Relaxed structures: Fm-3m SrF2(110) on Pnma SrGd2O4(001)

3 cells of SrF2(110) on 2 of SrGd2O4(001), with [1-1-2] along [010]; the film is strained by +0.5% and −2.4% in the plane and +0.9% along its normal. The learned potential PET-MAD placed the film on the substrate, for up to three pairs of terminations. DFT then relaxed up to 6 Å on each side of the interface, with the rest of the substrate held and the rest of the film rigid, and the same atoms of each slab alone.

The interface (54 F, 32 Gd, 64 O and 43 Sr atoms), relaxed in r2SCAN+rVV10:
193
Lattice="6.9009 0 0 0 10.0542 0 0 0 56" pbc="T T F"
O 0.864 5.298 7.524
O 4.314 5.298 7.524
O 2.588 2.175 8.153
O 6.039 2.175 8.153
Sr 0.863 7.497 8.284
Sr 4.314 7.497 8.284
Gd 2.589 4.376 8.449
Gd 6.039 4.376 8.449
Gd 0.863 0.983 8.649
Gd 4.314 0.983 8.649
O 2.588 9.358 8.745
O 6.038 9.358 8.745
O 2.588 6.479 9.767
O 6.039 6.479 9.767
O 0.862 3.813 10.134
O 4.312 3.813 10.134
O 0.863 0.709 10.784
O 4.313 0.709 10.784
Gd 0.862 5.779 11.215
Gd 4.313 5.779 11.215
Gd 2.588 9.222 11.17
Gd 6.038 9.222 11.17
Sr 2.587 2.591 11.55
Sr 6.037 2.591 11.55
O 0.863 7.955 11.978
O 4.313 7.955 11.978
O 2.588 5.135 12.416
O 6.038 5.135 12.416
O 2.588 0.107 13.213
O 6.038 0.107 13.213
O 0.863 2.873 13.658
O 4.313 2.873 13.658
Sr 2.588 7.541 14.019
Sr 6.038 7.541 14.019
Gd 0.863 0.748 14.461
Gd 4.313 0.748 14.461
Gd 2.588 4.195 14.483
Gd 6.038 4.195 14.483
O 0.863 5.755 14.858
O 4.313 5.755 14.858
O 0.863 8.743 15.593
O 4.313 8.743 15.593
O 2.588 1.311 16.026
O 6.038 1.311 16.026
O 2.588 4.299 16.76
O 6.038 4.299 16.76
Gd 0.863 5.859 17.136
Gd 4.313 5.859 17.136
Gd 2.588 9.307 17.157
Gd 6.038 9.307 17.157
Sr 0.863 2.513 17.599
Sr 4.313 2.513 17.599
O 2.588 7.181 17.96
O 6.038 7.181 17.96
O 0.863 9.947 18.406
O 4.313 9.947 18.406
O 0.863 4.92 19.203
O 4.313 4.92 19.203
O 2.588 2.154 19.648
O 6.038 2.154 19.648
Sr 0.863 7.54 20.009
Sr 4.313 7.54 20.009
Gd 0.863 0.832 20.473
Gd 4.313 0.832 20.473
Gd 2.588 4.28 20.451
Gd 6.038 4.28 20.451
O 2.588 9.326 20.849
O 6.038 9.326 20.849
O 2.588 6.338 21.583
O 6.038 6.338 21.583
O 0.863 3.716 22.016
O 4.313 3.716 22.016
O 0.863 0.728 22.75
O 4.313 0.728 22.75
Gd 0.863 5.775 23.148
Gd 4.313 5.775 23.148
Gd 2.588 9.222 23.126
Gd 6.038 9.222 23.126
Sr 2.588 2.514 23.59
Sr 6.038 2.514 23.59
O 0.863 7.9 23.95
O 4.313 7.9 23.95
O 2.588 5.135 24.396
O 6.038 5.135 24.396
O 6.026 0.148 25.149
O 2.597 0.159 25.147
O 0.847 2.914 25.591
O 4.331 2.901 25.642
Sr 2.589 7.532 25.981
Sr 6.04 7.549 26.043
Gd 0.857 0.777 26.386
Gd 4.319 0.752 26.404
Gd 2.587 4.167 26.462
Gd 6.041 4.197 26.479
O 0.856 5.752 26.833
O 4.328 5.73 26.91
O 0.869 8.812 27.474
O 4.307 8.768 27.488
O 2.547 1.363 27.939
O 6.062 1.352 27.959
O 2.558 4.258 28.717
O 6.087 4.254 28.964
Gd 0.9 5.824 29.045
Gd 2.589 9.315 29.017
Gd 6.051 9.316 29.116
Gd 4.295 5.936 29.157
Sr 4.257 2.551 29.456
O 6.097 7.146 29.542
Sr 0.85 2.334 29.646
O 2.548 7.198 29.737
O 4.29 0.129 30.143
O 0.907 9.875 30.428
F 4.027 4.701 31.104
F 2.435 2.552 31.481
F 1.228 5.287 31.461
F 5.856 2.25 31.58
Sr 1.218 7.786 31.905
Sr 6.042 4.586 32.162
Sr 3.88 0.87 32.278
F 5.897 6.94 32.305
F 2.813 9.082 33.149
Sr 2.537 4.285 33.709
F 2.395 6.641 33.918
F 0.258 3.442 33.979
Sr 0.429 0.942 34.108
F 2.663 1.875 34.148
F 4.777 5.097 34.117
Sr 4.699 7.704 34.145
F 0.21 8.576 34.077
F 5.065 0.178 34.199
F 1.445 5.105 36.031
Sr 1.396 7.614 36.045
F 1.443 0.102 36.116
F 6.13 1.813 36.09
F 3.729 3.444 36.11
Sr 6.025 4.294 36.126
F 5.968 6.803 36.082
Sr 3.764 0.977 36.165
F 3.684 8.51 36.176
F 4.869 0.091 38.16
Sr 0.283 0.937 38.16
F 2.6 1.784 38.159
F 0.268 3.442 38.16
Sr 2.584 4.288 38.16
F 4.9 5.135 38.159
F 2.568 6.794 38.16
Sr 4.884 7.639 38.16
F 0.299 8.487 38.159
F 1.418 0.091 40.219
Sr 3.734 0.937 40.22
F 6.05 1.784 40.219
F 3.719 3.442 40.219
Sr 6.034 4.288 40.22
F 1.45 5.135 40.219
F 6.019 6.794 40.219
Sr 1.433 7.639 40.22
F 3.75 8.487 40.219
F 4.869 0.091 42.279
Sr 0.283 0.937 42.279
F 2.6 1.784 42.278
F 0.268 3.442 42.279
Sr 2.584 4.288 42.279
F 4.9 5.135 42.278
F 2.568 6.794 42.279
Sr 4.884 7.639 42.279
F 0.299 8.487 42.278
Sr 3.735 0.937 44.318
Sr 6.035 4.288 44.318
Sr 1.435 7.64 44.318
F 1.418 0.091 44.351
F 6.057 1.78 44.351
F 3.718 3.443 44.351
F 1.456 5.131 44.351
F 6.018 6.794 44.351
F 3.757 8.482 44.351
F 4.872 0.09 46.373
F 2.598 1.782 46.374
F 0.271 3.442 46.373
F 4.899 5.134 46.374
F 2.572 6.793 46.373
F 0.298 8.485 46.374
Sr 0.283 0.935 46.454
Sr 2.583 4.286 46.454
Sr 4.884 7.638 46.454
Sr 3.735 0.934 48.307
Sr 6.035 4.285 48.307
Sr 1.434 7.637 48.307
F 1.48 0.031 48.435
F 5.999 1.835 48.436
F 3.78 3.382 48.435
F 1.398 5.186 48.436
F 6.08 6.734 48.435
F 3.698 8.538 48.436

The strained slab of Fm-3m SrF2(110) alone (54 F and 27 Sr atoms), relaxed in r2SCAN+rVV10:
81
Lattice="6.9009 0 0 0 10.0542 0 0 0 30.24" pbc="T T F"
F 1.47 0.02 6.907
F 5.99 1.823 6.904
F 3.77 3.369 6.902
F 1.388 5.173 6.901
F 6.07 6.723 6.907
F 3.689 8.526 6.901
Sr 3.725 0.922 7.037
Sr 6.027 4.272 7.035
Sr 1.426 7.624 7.034
Sr 0.274 0.922 8.885
Sr 2.575 4.272 8.88
Sr 4.876 7.625 8.881
F 4.863 0.077 8.968
F 2.589 1.773 8.968
F 0.265 3.427 8.968
F 4.889 5.12 8.965
F 2.566 6.779 8.964
F 0.289 8.471 8.966
F 1.407 0.081 10.993
Sr 3.725 0.924 11.025
F 6.046 1.768 10.993
F 3.709 3.43 10.996
Sr 6.025 4.276 11.024
F 1.446 5.121 10.993
F 6.008 6.783 10.994
Sr 1.424 7.627 11.025
F 3.744 8.473 10.994
F 4.859 0.079 13.063
Sr 0.274 0.925 13.063
F 2.59 1.772 13.062
F 0.259 3.43 13.063
Sr 2.574 4.276 13.063
F 4.891 5.123 13.062
F 2.559 6.782 13.063
Sr 4.874 7.628 13.063
F 0.29 8.475 13.062
F 1.409 0.079 15.122
Sr 3.724 0.925 15.123
F 6.041 1.772 15.122
F 3.709 3.43 15.122
Sr 6.024 4.276 15.123
F 1.44 5.123 15.122
F 6.009 6.782 15.122
Sr 1.424 7.628 15.123
F 3.74 8.475 15.122
F 4.859 0.079 17.182
Sr 0.274 0.925 17.182
F 2.59 1.772 17.181
F 0.259 3.43 17.182
Sr 2.574 4.276 17.182
F 4.891 5.123 17.181
F 2.559 6.782 17.182
Sr 4.874 7.628 17.182
F 0.29 8.475 17.181
Sr 3.725 0.925 19.221
Sr 6.026 4.276 19.221
Sr 1.425 7.628 19.221
F 1.408 0.079 19.254
F 6.048 1.768 19.254
F 3.709 3.431 19.254
F 1.447 5.119 19.254
F 6.009 6.782 19.254
F 3.747 8.47 19.254
F 4.862 0.078 21.276
F 2.589 1.77 21.277
F 0.262 3.43 21.276
F 4.889 5.122 21.277
F 2.562 6.781 21.276
F 0.289 8.473 21.277
Sr 0.274 0.923 21.357
Sr 2.574 4.274 21.357
Sr 4.874 7.626 21.357
Sr 3.725 0.922 23.21
Sr 6.026 4.273 23.21
Sr 1.425 7.625 23.21
F 1.47 0.019 23.338
F 5.989 1.823 23.339
F 3.771 3.37 23.338
F 1.389 5.174 23.339
F 6.071 6.722 23.338
F 3.689 8.526 23.339
